Relaxed structures from a DFT study of aniline adsorbed on amorphous HfO2 with 6.7 F per nm²

They can include metastable forms and reference structures, such as a clean host or a free molecule. Learned potentials proposed many of the starting structures, and made any amorphous part.

A slab (C6F8H13Hf28NO55), relaxed in r2SCAN+rVV10 with the first 49 atoms held:
111
Lattice="11.0452 0 0 -0.3012 10.8186 0 0 0 34" pbc="T T F"
H 3.936 6.808 5
O 4.146 7.473 5.655
H 0.503 1.544 6.021
H 2.618 3.776 6.006
O 1.034 0.885 6.479
O 1.971 3.436 6.627
H 6.892 8.544 6.691
O 1.544 9.102 6.869
O 9.528 8.735 7.066
Hf 3.057 7.979 7.209
H 4.377 10.627 7.22
O 2.018 6.307 7.3
O 4.565 9.685 7.311
O 6.901 8.257 7.61
Hf -0.088 9.996 7.559
O 10.165 4.413 7.75
Hf 2.333 1.742 7.914
O 4.261 1.958 7.916
Hf 1.026 4.792 7.981
H 6.879 6.044 7.958
O 9.872 0.572 8.287
O 6.962 5.309 8.578
O 7.571 2.533 8.751
Hf 8.725 8.243 8.782
O 1.72 0.124 8.932
Hf 5.617 9.168 9.042
O 1.548 3.061 9.13
Hf 8.717 4.309 9.109
O 3.958 7.954 9.117
Hf 5.618 2.347 9.356
O 9.403 6.454 9.389
O 10.53 9.066 9.431
O 5.564 0.263 9.567
Hf 8.797 1.012 9.78
O 7.66 9.826 9.836
O 0.983 5.385 9.872
O 5.046 4.194 9.951
O 6.887 7.56 9.973
O 9.74 2.813 10.215
Hf 6.206 5.764 10.69
O 1.466 8.172 10.661
Hf 0.733 10.249 10.7
Hf -0.152 6.857 10.828
Hf 0.517 3.438 10.92
O 7.726 4.499 10.956
O 4.279 2.079 11.061
O 6.846 1.814 11.203
Hf 3.387 7.977 11.179
O 5.192 9.052 11.168
O 9.961 0.182 11.257
O 0.985 1.501 11.36
O 4.185 6.15 11.367
Hf 5.154 0.316 11.645
O 10.297 5.044 11.618
O 2.774 10.189 11.569
Hf 7.392 8.713 11.735
Hf 4.036 3.955 11.82
O 9.413 8.124 11.81
O 2.048 4.099 12.191
O 6.88 6.84 12.375
O 6.708 10.464 12.511
Hf 7.395 3.178 12.611
O 5.783 4.396 12.649
O 0.427 9.904 12.732
O 0.402 6.854 12.934
Hf 10.738 1.07 12.995
O 2.958 8.111 13.241
O 8.809 1.778 13.296
O -0.037 3.148 13.254
O 4.397 0.199 13.522
O 3.802 2.766 13.559
Hf 10.298 5.117 13.605
O 8.306 4.741 13.773
Hf 10.132 8.617 13.759
Hf 2.233 10.134 13.752
O 7.884 8.668 13.911
O 1.528 1.193 14.059
O 6.468 1.909 14.083
Hf 1.932 3.306 14.132
Hf 7.804 0.217 14.19
Hf 7.509 6.624 14.231
O 9.533 10.509 14.341
O 3.284 5.238 14.355
Hf 1.876 6.877 14.398
O 9.499 6.824 14.628
F 5.455 7.162 14.642
O 0.84 5.024 14.865
O 0.935 8.627 14.88
Hf 4.676 1.615 14.951
F 5.932 10.565 15.4
F 5.241 3.709 15.582
F 3.365 0.015 15.655
Hf 4.619 5.613 15.718
F 2.914 2.679 15.9
F 6.781 5.782 15.988
F 3.151 7.103 16.076
H 10.139 0.435 16.905
H 10.861 2.807 16.924
C 9.405 1.225 16.993
C 9.81 2.555 17.006
C 8.053 0.895 17.095
N 5.686 1.613 17.203
C 7.093 1.909 17.22
C 8.857 3.55 17.187
H 9.158 4.59 17.242
H 7.449 10.675 17.151
C 7.511 3.231 17.312
H 6.782 4.011 17.471
H 5.493 0.69 17.58
F 4.336 5.278 17.586
H 5.168 2.307 17.737

A slab (C6F8H13Hf28NO55), relaxed in r2SCAN+rVV10 with the first 49 atoms held:
111
Lattice="11.0452 0 0 -0.3012 10.8186 0 0 0 34" pbc="T T F"
H 3.936 6.808 5
O 4.146 7.473 5.655
H 0.503 1.544 6.021
H 2.618 3.776 6.006
O 1.034 0.885 6.479
O 1.971 3.436 6.627
H 6.892 8.544 6.691
O 1.544 9.102 6.869
O 9.528 8.735 7.066
Hf 3.057 7.979 7.209
H 4.377 10.627 7.22
O 2.018 6.307 7.3
O 4.565 9.685 7.311
O 6.901 8.257 7.61
Hf -0.088 9.996 7.559
O 10.165 4.413 7.75
Hf 2.333 1.742 7.914
O 4.261 1.958 7.916
Hf 1.026 4.792 7.981
H 6.879 6.044 7.958
O 9.872 0.572 8.287
O 6.962 5.309 8.578
O 7.571 2.533 8.751
Hf 8.725 8.243 8.782
O 1.72 0.124 8.932
Hf 5.617 9.168 9.042
O 1.548 3.061 9.13
Hf 8.717 4.309 9.109
O 3.958 7.954 9.117
Hf 5.618 2.347 9.356
O 9.403 6.454 9.389
O 10.53 9.066 9.431
O 5.564 0.263 9.567
Hf 8.797 1.012 9.78
O 7.66 9.826 9.836
O 0.983 5.385 9.872
O 5.046 4.194 9.951
O 6.887 7.56 9.973
O 9.74 2.813 10.215
Hf 6.206 5.764 10.69
O 1.466 8.172 10.661
Hf 0.733 10.249 10.7
Hf -0.152 6.857 10.828
Hf 0.517 3.438 10.92
O 7.726 4.499 10.956
O 4.279 2.079 11.061
O 6.846 1.814 11.203
Hf 3.387 7.977 11.179
O 5.192 9.052 11.168
O 9.956 0.183 11.26
O 0.982 1.501 11.359
O 4.185 6.15 11.365
O 10.295 5.044 11.615
O 2.771 10.192 11.571
Hf 5.156 0.319 11.651
Hf 7.392 8.709 11.738
Hf 4.035 3.955 11.821
O 9.411 8.122 11.813
O 2.045 4.101 12.187
O 6.878 6.837 12.385
O 6.711 10.461 12.514
Hf 7.391 3.177 12.609
O 5.781 4.397 12.648
O 0.42 9.901 12.73
O 0.404 6.856 12.933
Hf 10.735 1.069 12.994
O 2.962 8.107 13.24
O 8.807 1.783 13.308
O -0.043 3.148 13.256
O 4.408 0.163 13.535
O 3.792 2.752 13.551
Hf 10.3 5.123 13.599
O 8.31 4.732 13.782
Hf 10.129 8.621 13.764
Hf 2.228 10.124 13.753
O 7.885 8.669 13.914
O 6.445 1.9 14.046
O 1.524 1.192 14.053
Hf 1.927 3.301 14.126
Hf 7.806 0.217 14.191
Hf 7.509 6.619 14.243
O 3.301 5.238 14.341
O 9.534 10.517 14.348
Hf 1.882 6.872 14.398
O 9.498 6.824 14.624
F 5.477 7.178 14.703
Hf 4.662 1.605 14.947
O 0.847 5.025 14.855
O 0.939 8.623 14.878
F 5.264 3.695 15.545
F 5.993 10.642 15.472
F 3.334 0.002 15.648
Hf 4.621 5.593 15.72
F 2.9 2.696 15.89
F 6.787 5.701 15.973
F 3.151 7.08 16.085
H 9.687 2.405 16.438
H 7.331 3.142 16.416
C 8.932 1.797 16.926
C 7.609 2.228 16.925
N 5.244 1.728 17.3
H 10.321 0.264 17.517
C 9.293 0.603 17.548
C 6.632 1.437 17.532
H 4.997 2.686 17.54
F 4.277 5.171 17.561
H 4.645 1.101 17.829
C 6.995 0.277 18.203
C 8.02 10.68 18.209
H 8.289 9.761 18.715
H 5.93 10.481 18.668

A slab (C6F8H13Hf28NO55), relaxed in r2SCAN+rVV10 with the first 49 atoms held:
111
Lattice="11.0452 0 0 -0.3012 10.8186 0 0 0 34" pbc="T T F"
H 3.936 6.808 5
O 4.146 7.473 5.655
H 0.503 1.544 6.021
H 2.618 3.776 6.006
O 1.034 0.885 6.479
O 1.971 3.436 6.627
H 6.892 8.544 6.691
O 1.544 9.102 6.869
O 9.528 8.735 7.066
Hf 3.057 7.979 7.209
H 4.377 10.627 7.22
O 2.018 6.307 7.3
O 4.565 9.685 7.311
O 6.901 8.257 7.61
Hf -0.088 9.996 7.559
O 10.165 4.413 7.75
Hf 2.333 1.742 7.914
O 4.261 1.958 7.916
Hf 1.026 4.792 7.981
H 6.879 6.044 7.958
O 9.872 0.572 8.287
O 6.962 5.309 8.578
O 7.571 2.533 8.751
Hf 8.725 8.243 8.782
O 1.72 0.124 8.932
Hf 5.617 9.168 9.042
O 1.548 3.061 9.13
Hf 8.717 4.309 9.109
O 3.958 7.954 9.117
Hf 5.618 2.347 9.356
O 9.403 6.454 9.389
O 10.53 9.066 9.431
O 5.564 0.263 9.567
Hf 8.797 1.012 9.78
O 7.66 9.826 9.836
O 0.983 5.385 9.872
O 5.046 4.194 9.951
O 6.887 7.56 9.973
O 9.74 2.813 10.215
Hf 6.206 5.764 10.69
O 1.466 8.172 10.661
Hf 0.733 10.249 10.7
Hf -0.152 6.857 10.828
Hf 0.517 3.438 10.92
O 7.726 4.499 10.956
O 4.279 2.079 11.061
O 6.846 1.814 11.203
Hf 3.387 7.977 11.179
O 5.192 9.052 11.168
O 9.97 0.188 11.232
O 0.995 1.498 11.345
O 4.177 6.142 11.357
Hf 5.18 0.32 11.647
O 10.296 5.045 11.608
O 2.767 10.182 11.576
Hf 4.037 3.961 11.813
Hf 7.405 8.702 11.772
O 9.398 8.106 11.863
O 2.051 4.108 12.188
O 6.849 6.836 12.385
Hf 7.387 3.195 12.598
O 6.708 10.45 12.577
O 5.772 4.413 12.662
O 0.409 9.865 12.741
Hf 10.726 1.061 12.964
O 0.414 6.84 12.952
O -0.039 3.137 13.223
O 3.005 8.077 13.229
O 8.79 1.81 13.319
O 4.419 0.14 13.529
O 3.795 2.735 13.537
Hf 10.309 5.115 13.595
O 8.321 4.709 13.745
Hf 2.224 10.088 13.724
Hf 10.112 8.601 13.873
O 1.524 1.167 14.02
O 6.409 1.951 14.008
O 7.846 8.596 13.985
Hf 1.911 3.276 14.107
Hf 7.766 0.317 14.235
Hf 7.482 6.567 14.234
O 9.455 10.517 14.186
O 3.332 5.151 14.383
Hf 1.944 6.82 14.371
O 9.484 6.754 14.641
F 5.469 7.081 14.786
Hf 4.612 1.587 14.915
O 0.861 4.991 14.851
O 1.032 8.59 14.882
F 3.012 10.816 15.637
F 6.176 0.169 15.659
F 5.21 3.485 15.839
Hf 4.641 5.465 15.797
F 2.861 2.618 15.873
F 6.786 5.535 15.938
F 3.165 7.009 16.074
N 9.889 8.938 16.475
H -0.221 8.594 16.666
C 9.719 10.291 16.826
H 0.775 10.755 16.785
C 0.07 0.33 16.879
H 9.189 8.32 16.864
C 8.426 10.812 16.95
C 8.537 1.374 17.042
C 10.914 1.7 16.983
C 9.631 2.235 17.034
H 0.735 2.351 17.023
H 7.573 10.141 17.001
H 7.534 1.771 17.149
H 9.48 3.305 17.101
F 4.257 5.279 17.651
